Relaxed structures from a DFT study of anatase TiO2 with 3 Ga for Ti and 3 Ta for Ti in 8 formula units; one quasi-random cell, stress-free

They can include metastable forms, forms that only their symmetry keeps from distorting, and reference structures, such as a clean host or a free molecule. Many lattices were held, and may come from another functional. Learned potentials proposed many of the starting structures, and made any amorphous part.

A crystal, started in the anatase structure (3 Ga, 16 O, 3 Ta and 2 Ti atoms), relaxed in PBEsol with the lattice free:
24
Lattice="3.793 3.7604 0.0124 3.7962 -3.7636 -0.012 -0.0002 -0.0307 -10.3261" pbc="T T T"
Ga 3.713 0.122 -10.143
O 3.787 -2.266 -9.683
O 3.739 2.008 -9.714
O 3.639 -0.106 -8.285
Ta 3.731 -2.102 -7.753
Ga 3.672 1.764 -7.799
O 3.75 3.611 -7.55
O 5.613 -1.948 -7.162
O 5.587 1.728 -7.185
O 3.703 -1.696 -5.635
O 3.675 1.617 -5.487
Ti 5.613 -1.921 -5.221
Ta 5.559 1.855 -5.203
O 5.82 -0.052 -4.722
O 1.576 -0.026 -4.732
O 5.552 -1.923 -3.151
O 5.711 1.841 -3.142
O 3.715 0.062 -2.792
Ti 1.966 -0.018 -2.663
Ta 5.652 -0.069 -2.574
O 3.752 3.66 -2.045
O 2.113 -0.063 -0.74
O 5.295 -0.072 -0.723
Ga 0.258 -0.098 -0.178

A crystal, started in the anatase structure (3 Ga, 16 O, 3 Ta and 2 Ti atoms), relaxed in r2SCAN+rVV10 with the lattice free:
24
Lattice="3.784 3.754 0.0056 3.7877 -3.7576 -0.0134 0.011 -0.0233 -10.2749" pbc="T T T"
Ga 3.72 0.128 -10.094
O 3.787 -2.257 -9.657
O 3.744 2.005 -9.674
O 3.627 -0.099 -8.242
Ga 3.669 1.766 -7.761
Ta 3.729 -2.094 -7.731
O 3.76 3.608 -7.517
O 5.579 1.715 -7.167
O 5.608 -1.93 -7.145
O 3.702 -1.673 -5.614
O 3.675 1.596 -5.466
Ti 5.605 -1.911 -5.205
Ta 5.555 1.852 -5.188
O 1.565 -0.025 -4.715
O 5.836 -0.05 -4.707
O 1.952 -1.91 -3.133
O 5.5 -1.913 -3.132
O 3.709 0.118 -2.78
Ta 5.632 -0.065 -2.556
Ti 1.956 -0.011 -2.646
O 3.746 3.631 -2.049
O 2.107 -0.07 -0.726
O 5.301 -0.077 -0.701
Ga 0.254 -0.109 -0.177

A crystal, started in the anatase structure (3 Ga, 16 O, 3 Ta and 2 Ti atoms), relaxed in LDA with the lattice free:
24
Lattice="3.7479 3.7258 0.0038 3.7506 -3.7285 -0.0126 0.0124 -0.0197 -10.2588" pbc="T T T"
Ga 3.691 0.084 -10.095
O 3.712 1.968 -9.676
O 3.752 -2.227 -9.642
O 3.61 -0.109 -8.243
Ga 3.64 1.742 -7.783
Ta 3.699 -2.075 -7.712
O 3.711 3.57 -7.537
O 5.519 1.707 -7.148
O 1.82 1.785 -7.109
O 3.674 -1.646 -5.625
O 3.638 1.604 -5.429
Ti 5.557 -1.893 -5.187
Ta 5.508 1.851 -5.176
O 1.553 -0.01 -4.692
O 5.777 -0.04 -4.69
O 1.954 -1.877 -3.133
O 5.428 -1.888 -3.139
O 3.669 0.16 -2.726
Ta 5.571 -0.051 -2.563
Ti 1.91 0 -2.634
O 3.718 3.616 -2.046
O 2.074 -0.079 -0.728
O 5.28 -0.089 -0.697
Ga 0.22 -0.113 -0.176
